Relaxed surfaces of HfSnNb2 (P42/mmc)

Miller indices refer to the conventional cell with roughly a = 5.3 Å, c = 5.5 Å. A slab's termination, or an adsorbate's site, needn't be the most stable one. Unless it was free, the lattice is the bulk crystal's, which may come from another functional.

A (001) slab (12 Hf, 24 Nb and 12 Sn atoms), relaxed in PBEsol:
48
Lattice="7.4628 0 0 0 7.4628 0 0 0 31.444" pbc="T T F"
Hf 0 0 7.572
Sn 1.893 1.893 8.772
Sn 5.569 5.569 8.772
Nb 4.759 0.906 9.112
Nb 6.557 2.704 9.112
Nb 0.906 4.759 9.112
Nb 2.704 6.557 9.112
Hf 3.731 3.731 10.027
Hf 0 0 10.284
Nb 2.789 0.955 11.557
Nb 0.955 2.789 11.557
Nb 6.508 4.674 11.557
Nb 4.674 6.508 11.557
Sn 5.588 1.875 11.722
Sn 1.875 5.588 11.722
Hf 3.731 3.731 12.95
Hf 0 0 13.017
Sn 1.87 1.87 14.325
Sn 5.593 5.593 14.325
Nb 4.688 0.959 14.378
Nb 6.503 2.775 14.378
Nb 0.959 4.688 14.378
Nb 2.775 6.503 14.378
Hf 0 0 15.738
Hf 3.731 3.731 15.706
Nb 2.772 0.956 17.066
Sn 5.601 1.861 17.119
Nb 0.956 2.772 17.066
Nb 6.507 4.691 17.066
Sn 1.861 5.601 17.119
Nb 4.691 6.507 17.066
Hf 3.731 3.731 18.427
Hf 0 0 18.494
Sn 1.857 1.857 19.722
Sn 5.606 5.606 19.722
Nb 4.686 0.943 19.887
Nb 6.52 2.777 19.887
Nb 0.943 4.686 19.887
Nb 2.777 6.52 19.887
Hf 3.731 3.731 21.16
Hf 0 0 21.417
Nb 2.825 1.027 22.332
Nb 1.027 2.825 22.332
Nb 6.435 4.638 22.332
Nb 4.638 6.435 22.332
Sn 5.625 1.838 22.672
Sn 1.838 5.625 22.672
Hf 3.731 3.731 23.872

A (001) slab (6 Hf, 12 Nb and 6 Sn atoms), relaxed in PBEsol with the first 8 atoms held:
24
Lattice="5.277 0 0 0 5.277 0 0 0 30.0737" pbc="T T F"
Hf 0 0 12.981
Nb 2.639 1.274 14.352
Sn 0 2.639 14.352
Nb 2.639 4.003 14.352
Hf 0 0 15.722
Sn 2.639 0 17.092
Nb 1.274 2.639 17.092
Nb 4.003 2.639 17.092
Hf 0 0 7.516
Sn 0 2.639 8.84
Nb 2.639 1.249 8.995
Nb 2.639 4.028 8.995
Hf 0 0 10.216
Nb 1.284 2.639 11.583
Nb 3.993 2.639 11.583
Sn 2.639 0 11.667
Hf 0 0 18.472
Sn 0 2.639 19.716
Nb 2.639 1.295 19.884
Nb 2.639 3.982 19.884
Hf 0 0 21.378
Nb 1.343 2.639 22.242
Nb 3.934 2.639 22.242
Sn 2.639 0 22.71

A (112) slab (10 Hf, 20 Nb and 10 Sn atoms), relaxed in PBEsol:
40
Lattice="7.4628 0 0 0 9.2595 0 0 0 24.9022" pbc="T T F"
Nb 4.477 2.779 7.862
Nb 6.718 7.409 7.862
Sn 1.76 1.672 8.01
Hf 7.254 3.9 7.969
Sn 1.972 6.301 8.01
Hf 3.94 8.53 7.969
Nb 6.315 1.077 8.724
Nb 4.879 5.707 8.724
Nb 2.842 4.072 9.696
Nb 0.889 8.702 9.696
Hf 3.72 1.049 10.162
Hf 0.011 5.679 10.162
Sn 5.614 3.395 10.402
Sn 5.58 8.025 10.402
Nb 0.932 2.65 10.782
Nb 2.799 7.28 10.782
Nb 6.55 1.075 11.871
Nb 4.644 5.704 11.871
Sn 1.866 0.356 12.451
Hf 3.626 2.671 12.451
Sn 1.866 4.986 12.451
Hf 0.105 7.301 12.451
Nb 6.55 4.267 13.031
Nb 4.644 8.897 13.031
Nb 0.932 2.692 14.12
Nb 2.799 7.321 14.12
Sn 5.614 1.947 14.5
Sn 5.58 6.576 14.5
Hf 3.72 4.293 14.74
Hf 0.011 8.923 14.74
Nb 2.842 1.27 15.206
Nb 0.889 5.9 15.206
Nb 6.315 4.265 16.178
Nb 4.879 8.895 16.178
Hf 7.254 1.442 16.933
Sn 1.76 3.67 16.892
Hf 3.94 6.072 16.933
Sn 1.972 8.3 16.892
Nb 4.477 2.563 17.041
Nb 6.718 7.193 17.041

A (102) slab (20 Hf, 40 Nb and 20 Sn atoms), relaxed in PBEsol:
80
Lattice="5.277 0 0 0 23.7851 0 0 0 27.161" pbc="T T F"
Sn 2.639 23.627 7.643
Sn 0 3.573 8.52
Sn 0 15.451 8.481
Nb 2.639 16.706 8.514
Hf 0 0.448 8.601
Nb 2.639 4.835 8.551
Hf 0 12.259 8.637
Hf 0 6.556 8.678
Hf 0 18.426 8.673
Nb 1.243 9.621 8.97
Nb 4.034 9.621 8.97
Nb 1.254 21.473 8.999
Nb 4.023 21.473 8.999
Nb 2.639 2.42 9.332
Nb 2.639 14.437 9.433
Sn 2.639 7.285 10.023
Sn 2.639 19.117 10.031
Nb 2.639 11.921 10.283
Nb 2.639 0.161 10.593
Hf 0 1.944 11.047
Nb 1.276 4.873 11.021
Nb 4.001 4.873 11.021
Hf 0 13.81 11.003
Nb 1.276 16.694 11.047
Nb 4.001 16.694 11.047
Hf 0 7.883 11.157
Hf 0 19.749 11.167
Sn 0 10.882 11.264
Sn 0 22.784 11.264
Nb 2.639 9.621 11.841
Nb 2.639 21.474 11.788
Sn 2.639 2.578 12.345
Sn 2.639 14.349 12.349
Nb 2.639 7.298 12.994
Nb 2.639 19.238 13.052
Hf 0 3.154 13.528
Hf 0 15.055 13.512
Nb 1.301 0.236 13.55
Nb 3.976 0.236 13.55
Sn 0 6.131 13.581
Hf 0 9.108 13.633
Nb 1.301 12.027 13.611
Nb 3.976 12.027 13.611
Sn 0 18.024 13.581
Hf 0 20.993 13.649
Nb 2.639 16.81 14.109
Nb 2.639 4.964 14.167
Sn 2.639 9.684 14.816
Sn 2.639 21.698 14.812
Nb 2.639 2.642 15.32
Nb 2.639 14.574 15.373
Sn 0 1.38 15.897
Sn 0 13.264 15.897
Hf 0 4.379 16.004
Hf 0 16.298 15.994
Nb 1.276 7.39 16.14
Nb 4.001 7.39 16.14
Hf 0 10.319 16.114
Nb 1.276 19.353 16.114
Nb 4.001 19.353 16.114
Hf 0 22.238 16.159
Nb 2.639 12.101 16.569
Nb 2.639 0.341 16.878
Sn 2.639 4.977 17.138
Sn 2.639 16.93 17.13
Nb 2.639 21.61 17.728
Nb 2.639 9.843 17.829
Nb 1.243 2.641 18.191
Nb 4.034 2.641 18.191
Nb 1.254 14.575 18.162
Nb 4.023 14.575 18.162
Hf 0 0.003 18.524
Hf 0 5.707 18.483
Hf 0 17.621 18.488
Nb 2.639 7.427 18.61
Sn 0 8.69 18.641
Hf 0 11.814 18.56
Nb 2.639 19.342 18.647
Sn 0 20.596 18.68
Sn 2.639 12.42 19.518

A (100) slab (12 Hf, 24 Nb and 12 Sn atoms), relaxed in PBEsol with the first 18 atoms held:
48
Lattice="7.6087 0 0 0.2889 7.6032 0 0 0 30.8311" pbc="T T F"
Nb 3.804 0 12.777
Nb 0.144 3.802 12.777
Hf 0.987 0.95 14.051
Sn 5.779 1.901 14.051
Hf 2.962 2.851 14.051
Hf 4.936 4.752 14.051
Sn 2.119 5.702 14.051
Hf 6.91 6.653 14.051
Nb 3.804 0 15.325
Nb 0.144 3.802 15.325
Nb 6.725 0.918 16.69
Sn 1.974 1.901 16.69
Nb 4.833 2.884 16.69
Nb 3.065 4.72 16.69
Sn 5.923 5.702 16.69
Nb 1.173 6.685 16.69
Nb 3.804 0 18.054
Nb 0.144 3.802 18.054
Nb 3.804 0 7.678
Sn 5.852 1.972 8.652
Sn 2.045 5.631 8.652
Hf 1.055 0.9 8.872
Hf 3.01 2.781 8.872
Hf 4.888 4.822 8.872
Hf 6.842 6.703 8.872
Nb 0.144 3.802 9.967
Nb 3.804 0 10.068
Nb 6.733 0.932 11.39
Sn 1.948 1.928 11.447
Nb 4.847 2.892 11.39
Nb 3.05 4.712 11.39
Sn 5.949 5.675 11.447
Nb 1.164 6.671 11.39
Sn 5.76 1.883 19.253
Sn 2.137 5.72 19.253
Hf 1 0.938 19.391
Hf 2.973 2.838 19.391
Hf 4.924 4.765 19.391
Hf 6.898 6.665 19.391
Nb 3.804 0 20.72
Nb 0.144 3.802 20.656
Nb 6.774 1.082 21.807
Nb 4.998 2.926 21.807
Nb 2.899 4.677 21.807
Nb 1.124 6.521 21.807
Sn 2.054 1.818 22.181
Sn 5.843 5.785 22.181
Nb 0.144 3.802 23.058

A (101) slab (6 Hf, 12 Nb and 6 Sn atoms), relaxed in PBEsol with the first 8 atoms held:
24
Lattice="5.277 0 0 0 7.6087 0 0 0 25.4544" pbc="T T F"
Sn 0 0.144 11.302
Sn 2.639 3.949 11.302
Hf 0 4.936 12.252
Nb 2.639 6.807 12.284
Nb 1.274 2.119 13.202
Nb 4.003 2.119 13.202
Nb 2.639 5.039 14.12
Hf 0 6.91 14.153
Sn 2.639 0.097 7.636
Sn 0 3.832 7.645
Hf 0 0.878 8.375
Nb 2.639 2.995 8.546
Nb 1.315 5.801 9.415
Nb 3.962 5.801 9.415
Nb 2.639 1.163 10.376
Hf 0 2.897 10.395
Sn 2.639 0.337 15.027
Sn 0 4.009 15.061
Hf 0 1.225 16.294
Nb 2.639 3.116 16.279
Nb 1.31 6.041 16.794
Nb 3.967 6.041 16.794
Nb 2.639 1.056 17.775
Hf 0 3.572 17.91

A (211) slab (10 Hf, 20 Nb and 10 Sn atoms), relaxed in PBEsol:
40
Lattice="7.6087 0 0 -0.2889 9.255 0 0 0 24.7912" pbc="T T F"
Hf 4.6 5.668 7.627
Nb 6.883 0.693 7.892
Sn 1.897 4.506 7.975
Sn 1.827 8.962 7.979
Nb 4.039 1.989 8.186
Nb -0.152 6.677 8.231
Hf 6.526 3.754 8.587
Nb 4.772 8.43 8.773
Hf 1.04 2.185 9.609
Nb 2.832 6.763 9.718
Nb 3.848 3.67 10.111
Nb -0.168 8.374 10.177
Sn 5.629 6.003 10.313
Sn 5.866 1.471 10.39
Hf 3.029 0.664 10.704
Nb 0.85 5.306 10.663
Nb 6.779 3.75 11.845
Hf 4.643 8.345 11.858
Nb 0.231 0.61 12.433
Sn 1.974 2.952 12.396
Nb 3.718 5.294 12.359
Sn 1.83 7.579 12.396
Nb 4.779 2.153 12.946
Hf 6.626 6.813 12.933
Nb 3.099 0.598 14.128
Hf 0.92 5.239 14.087
Sn 5.692 4.432 14.401
Sn 5.639 9.155 14.479
Nb 3.828 6.785 14.614
Nb 0.101 2.234 14.681
Nb 0.828 8.396 15.073
Hf 2.909 3.718 15.183
Nb 6.497 6.728 16.018
Hf 5.031 2.15 16.204
Nb -0.091 3.914 16.605
Nb 3.812 8.481 16.56
Sn 2.052 1.397 16.816
Sn 1.833 6.196 16.812
Nb 4.675 5.21 16.899
Hf 6.957 0.235 17.164

A (111) slab (16 Hf, 32 Nb and 16 Sn atoms), relaxed in PBEsol:
64
Lattice="7.4628 0 0 0 13.2617 0 0 0 27.3908" pbc="T T F"
Hf 4.036 9.859 7.65
Nb 6.705 8.887 7.871
Nb 6.278 11.772 7.889
Sn 5.666 1.414 8.318
Sn 1.959 7.851 8.335
Hf 7.204 5.587 8.981
Hf 3.649 12.325 8.993
Nb 4.844 7.513 9.223
Nb 0.83 10.778 9.176
Nb 0.934 0.858 9.301
Nb 4.546 4.291 9.262
Sn 1.786 3.622 9.828
Sn 5.524 10.236 10.106
Hf 3.699 1.371 10.559
Nb 6.449 3.104 10.588
Nb 2.858 6.291 10.634
Hf 0.02 7.949 10.559
Nb 2.755 9.688 10.617
Nb 6.558 12.931 10.574
Sn 1.906 12.422 11.432
Sn 5.649 5.815 11.477
Nb 0.928 1.887 12.072
Hf 3.753 3.6 12.093
Nb 0.948 5.258 12.16
Nb 4.659 8.473 12.175
Hf 0.077 10.209 12.204
Nb 4.675 12.013 12.245
Sn 5.601 1.452 12.949
Sn 1.869 8 12.937
Nb 2.803 0.884 13.68
Nb 6.535 4.145 13.711
Hf 3.705 5.806 13.693
Nb 6.53 7.543 13.73
Nb 2.799 10.748 13.661
Hf 7.436 12.484 13.698
Sn 1.87 3.576 14.442
Sn 5.601 10.29 14.454
Nb 0.943 6.277 15.145
Hf 3.808 8.081 15.187
Nb 0.927 9.817 15.216
Nb 4.679 13.032 15.231
Hf 0.022 1.429 15.298
Nb 4.66 3.142 15.319
Sn 1.918 12.475 15.914
Sn 5.637 5.868 15.959
Nb 2.717 1.925 16.803
Hf 7.43 3.657 16.832
Nb 2.827 5.359 16.817
Nb 6.486 8.602 16.774
Hf 3.751 10.341 16.832
Nb 6.59 11.999 16.757
Sn 1.793 8.054 17.285
Sn 5.517 1.406 17.562
Nb 0.815 0.737 18.129
Nb 4.666 4.17 18.09
Nb 4.561 7.512 18.214
Nb 1.113 10.777 18.167
Hf 7.38 5.965 18.398
Hf 3.472 12.703 18.41
Sn 1.935 3.614 19.073
Sn 5.69 10.439 19.056
Nb 2.547 6.519 19.502
Nb 2.974 9.403 19.52
Hf 0.305 8.431 19.741

A (212) slab (24 Hf, 48 Nb and 24 Sn atoms), relaxed in PBEsol:
96
Lattice="11.7998 0 0 4.7199 14.4669 0 0 0 25.7299" pbc="T T F"
Sn 5.832 13.794 7.647
Nb 6.311 6.273 7.816
Nb 8.716 13.548 7.82
Nb 7.128 3.59 8.272
Hf 9.096 5.794 8.31
Nb 9.521 10.812 8.261
Hf 11.508 13.027 8.338
Hf 2.498 2.122 8.376
Hf 4.916 9.513 8.365
Sn 14.178 10.994 8.432
Sn 11.818 3.714 8.453
Nb 7.166 11.439 9.04
Nb 4.783 4.196 9.09
Sn 10.575 8.18 9.248
Nb 5.176 0.875 9.326
Sn 8.235 0.968 9.269
Nb 7.501 8.085 9.291
Nb 11.177 0.838 9.398
Nb 13.525 8.08 9.425
Nb 4.713 12.124 9.845
Nb 2.332 4.849 9.912
Hf 4.624 7.162 10.043
Hf 9.415 3.639 10.111
Hf 11.791 10.832 10.085
Hf 7.088 14.44 10.21
Sn 7.078 5.402 10.418
Sn 9.46 12.614 10.418
Nb 11.811 5.791 10.598
Nb 14.151 13.04 10.608
Nb 12.364 2.404 11.045
Nb 6.502 2.595 11.016
Nb 14.712 9.625 11.005
Nb 8.848 9.808 10.989
Sn 5.868 9.682 11.135
Sn 3.537 2.484 11.168
Nb 9.498 6.531 11.481
Nb 11.865 13.777 11.486
Hf 9.491 1.504 11.925
Hf 11.845 8.726 11.908
Hf 4.657 5.12 11.997
Hf 6.996 12.309 11.967
Sn 4.702 14.119 12.043
Sn 2.35 6.899 12.062
Nb 4.725 0.135 12.441
Nb 7.083 7.368 12.44
Nb 1.735 4.116 12.783
Nb 4.086 11.328 12.789
Nb 7.714 4.071 12.94
Sn 10.627 4.088 12.877
Nb 10.065 11.283 12.947
Sn 12.973 11.311 12.853
Nb 2.355 0.797 13.289
Nb 4.717 8.031 13.289
Sn 7.098 1.28 13.687
Sn 9.449 8.5 13.668
Hf 7.143 10.279 13.733
Hf 4.804 3.09 13.763
Hf 11.754 6.673 13.822
Hf 14.109 13.895 13.805
Nb 11.734 1.622 14.244
Nb 14.101 8.868 14.248
Sn 5.931 5.717 14.595
Sn 8.263 12.915 14.562
Nb 2.952 5.591 14.741
Nb 8.888 5.774 14.725
Nb 5.298 12.804 14.714
Nb 11.235 12.995 14.685
Nb 9.449 2.359 15.121
Nb 11.788 9.608 15.132
Sn 2.34 2.785 15.312
Sn 4.722 9.997 15.312
Hf 4.712 0.959 15.52
Hf 11.808 4.567 15.645
Hf 14.185 11.76 15.618
Hf 7.176 8.237 15.687
Nb 9.468 10.55 15.818
Nb 7.087 3.275 15.885
Nb 7.703 0.094 16.332
Nb 10.075 7.319 16.305
Nb 1.904 0.057 16.404
Nb 4.299 7.314 16.439
Sn 13.024 7.219 16.482
Sn 15.365 14.431 16.461
Nb 7.017 11.203 16.64
Nb 4.634 3.96 16.69
Sn 9.421 4.405 17.298
Sn 11.782 11.685 17.277
Hf 12.091 2.372 17.392
Hf 6.884 5.886 17.364
Hf 14.503 9.605 17.419
Hf 9.302 13.277 17.354
Nb 2.279 4.587 17.469
Nb 4.671 11.809 17.458
Nb 3.084 1.851 17.91
Nb 5.489 9.126 17.914
Sn 5.968 1.605 18.083

A (201) slab (20 Hf, 40 Nb and 20 Sn atoms), relaxed in PBEsol:
80
Lattice="5.277 0 0 0 24.3333 0 0 0 26.8871" pbc="T T F"
Sn 0 1.686 7.562
Hf 0 8.496 8.187
Hf 0 20.718 8.234
Sn 2.639 9.944 8.479
Sn 2.639 22.185 8.53
Nb 2.639 1.16 8.76
Nb 2.639 13.347 8.796
Nb 1.4 3.891 8.935
Nb 3.877 3.891 8.935
Nb 2.639 6.965 8.927
Nb 1.438 16.057 8.946
Nb 3.839 16.057 8.946
Nb 2.639 19.176 8.93
Hf 0 23.419 9.127
Hf 0 11.134 9.222
Sn 0 6.301 9.985
Sn 0 18.448 9.954
Hf 0 13.707 10.283
Hf 0 1.495 10.495
Nb 2.639 11.855 10.848
Nb 2.639 24.047 10.926
Nb 1.294 8.812 10.968
Nb 3.983 8.812 10.968
Nb 1.301 20.929 10.963
Nb 3.976 20.929 10.963
Nb 2.639 5.703 11.1
Nb 2.639 17.841 11.078
Sn 2.639 2.708 11.238
Sn 2.639 14.844 11.235
Hf 0 3.946 11.77
Hf 0 16.083 11.762
Sn 0 11.284 12.157
Sn 0 23.366 12.152
Hf 0 18.53 12.923
Hf 0 6.354 12.961
Nb 2.639 10.568 13.29
Nb 2.639 22.77 13.317
Nb 1.27 1.467 13.435
Nb 4.007 1.467 13.435
Sn 2.639 7.589 13.444
Sn 2.639 19.756 13.444
Nb 1.27 13.711 13.452
Nb 4.007 13.711 13.452
Nb 2.639 4.61 13.597
Nb 2.639 16.741 13.57
Hf 0 8.824 13.926
Hf 0 20.981 13.964
Sn 0 3.894 14.73
Sn 0 16.146 14.735
Hf 0 11.232 15.117
Hf 0 23.429 15.125
Sn 2.639 12.47 15.649
Sn 2.639 0.334 15.652
Nb 2.639 9.475 15.787
Nb 2.639 21.67 15.809
Nb 1.294 6.366 15.919
Nb 3.983 6.366 15.919
Nb 1.301 18.582 15.924
Nb 3.976 18.582 15.924
Nb 2.639 3.323 16.039
Nb 2.639 15.465 15.961
Hf 0 13.683 16.392
Hf 0 1.471 16.604
Sn 0 8.877 16.902
Sn 0 21.063 16.933
Hf 0 4.044 17.665
Hf 0 16.093 17.76
Nb 1.438 23.455 17.941
Nb 3.839 23.455 17.941
Nb 2.639 8.213 17.96
Nb 1.4 11.287 17.952
Nb 3.877 11.287 17.952
Nb 2.639 20.336 17.957
Nb 2.639 1.831 18.091
Nb 2.639 14.018 18.127
Sn 2.639 5.234 18.408
Sn 2.639 17.327 18.357
Hf 0 6.682 18.7
Hf 0 18.794 18.653
Sn 0 13.493 19.326
